Relaxed crystal structures

NdRhSi3 (I4mm), relaxed in r2SCAN:
{"group": "I4mm", "cell": {"a": 4.229, "c": 9.803}, "sites": [["Nd", "2a", 0, 0, 0], ["Rh", "2a", 0, 0, 0.3452], ["Si", "2a", 0, 0, 0.5863], ["Si", "4b", 0, 0.5, 0.2368]]}

NdRhGe3 (I4mm), relaxed in r2SCAN:
{"group": "I4mm", "cell": {"a": 4.399, "c": 10.04}, "sites": [["Nd", "2a", 0, 0, 0], ["Rh", "2a", 0, 0, 0.3394], ["Ge", "2a", 0, 0, 0.5772], ["Ge", "4b", 0, 0.5, 0.2364]]}

NdRhIn2 (Cmcm), relaxed in r2SCAN:
{"group": "Cmcm", "cell": {"a": 4.469, "b": 10.288, "c": 7.854}, "sites": [["Nd", "4c", 0, 0.0667, 0.25], ["Rh", "4c", 0, 0.7881, 0.25], ["In", "8f", 0, 0.3533, 0.0511]]}

NdRhSn3 (I4mm), relaxed in r2SCAN:
{"group": "I4mm", "cell": {"a": 4.755, "c": 10.946}, "sites": [["Nd", "2a", 0, 0, 0], ["Rh", "2a", 0, 0, 0.3278], ["Sn", "2a", 0, 0, 0.5582], ["Sn", "4b", 0, 0.5, 0.2351]]}

NdRh2Sb2 (P4/nmm), relaxed in r2SCAN:
{"group": "P4/nmm", "origin": 2, "cell": {"a": 4.501, "c": 10.55}, "sites": [["Nd", "2c", 0.25, 0.25, 0.2447], ["Rh", "2a", 0.75, 0.25, 0], ["Rh", "2c", 0.25, 0.25, 0.624], ["Sb", "2b", 0.75, 0.25, 0.5], ["Sb", "2c", 0.25, 0.25, 0.8676]]}

Nd2RhSn6 (I4mm), relaxed in r2SCAN:
{"group": "I4mm", "cell": {"a": 4.765, "c": 20.364}, "sites": [["Nd", "2a", 0, 0, 0], ["Nd", "2a", 0, 0, 0.7478], ["Rh", "2a", 0, 0, 0.1688], ["Sn", "2a", 0, 0, 0.2924], ["Sn", "2a", 0, 0, 0.5133], ["Sn", "4b", 0, 0.5, 0.1181], ["Sn", "4b", 0, 0.5, 0.3829]]}

NdRhSb (Pnma), relaxed in r2SCAN:
{"group": "Pnma", "cell": {"a": 7.427, "b": 4.617, "c": 7.907}, "sites": [["Nd", "4c", 0.013, 0.25, 0.7], ["Rh", "4c", 0.3081, 0.25, 0.4163], ["Sb", "4c", 0.1895, 0.25, 0.0904]]}

NdRhSn2 (Cmcm), relaxed in r2SCAN:
{"group": "Cmcm", "cell": {"a": 4.458, "b": 11.288, "c": 7.285}, "sites": [["Nd", "4c", 0, 0.0693, 0.25], ["Rh", "4c", 0, 0.8026, 0.25], ["Sn", "8f", 0, 0.3538, 0.043]]}

NdRhIn5 (P4/mmm), relaxed in PBEsol:
{"group": "P4/mmm", "cell": {"a": 4.623, "c": 7.482}, "sites": [["Nd", "1a", 0, 0, 0], ["Rh", "1b", 0, 0, 0.5], ["In", "1c", 0.5, 0.5, 0], ["In", "4i", 0, 0.5, 0.304]]}

NdRhIn5 (P4/mmm), relaxed in r2SCAN:
{"group": "P4/mmm", "cell": {"a": 4.656, "c": 7.567}, "sites": [["Nd", "1a", 0, 0, 0], ["Rh", "1b", 0, 0, 0.5], ["In", "1c", 0.5, 0.5, 0], ["In", "4i", 0, 0.5, 0.3057]]}

NdRh2In7 (I4/mmm), relaxed in r2SCAN:
{"group": "I4/mmm", "cell": {"a": 4.587, "c": 21.798}, "sites": [["Nd", "2a", 0, 0, 0], ["Rh", "4e", 0, 0, 0.1736], ["In", "2b", 0, 0, 0.5], ["In", "4d", 0, 0.5, 0.25], ["In", "8g", 0, 0.5, 0.1098]]}

NdRh2In7 (P4/mmm), relaxed in r2SCAN:
{"group": "P4/mmm", "cell": {"a": 4.63, "c": 10.608}, "sites": [["Nd", "1a", 0, 0, 0], ["Rh", "2g", 0, 0, 0.3556], ["In", "1c", 0.5, 0.5, 0], ["In", "2e", 0, 0.5, 0.5], ["In", "4i", 0, 0.5, 0.2183]]}

NdRh2In7 (P4/mmm), relaxed in r2SCAN:
{"group": "P4/mmm", "cell": {"a": 4.461, "c": 11.695}, "sites": [["In", "1a", 0, 0, 0], ["Rh", "2g", 0, 0, 0.371], ["Nd", "1c", 0.5, 0.5, 0], ["In", "2e", 0, 0.5, 0.5], ["In", "4i", 0, 0.5, 0.2243]]}
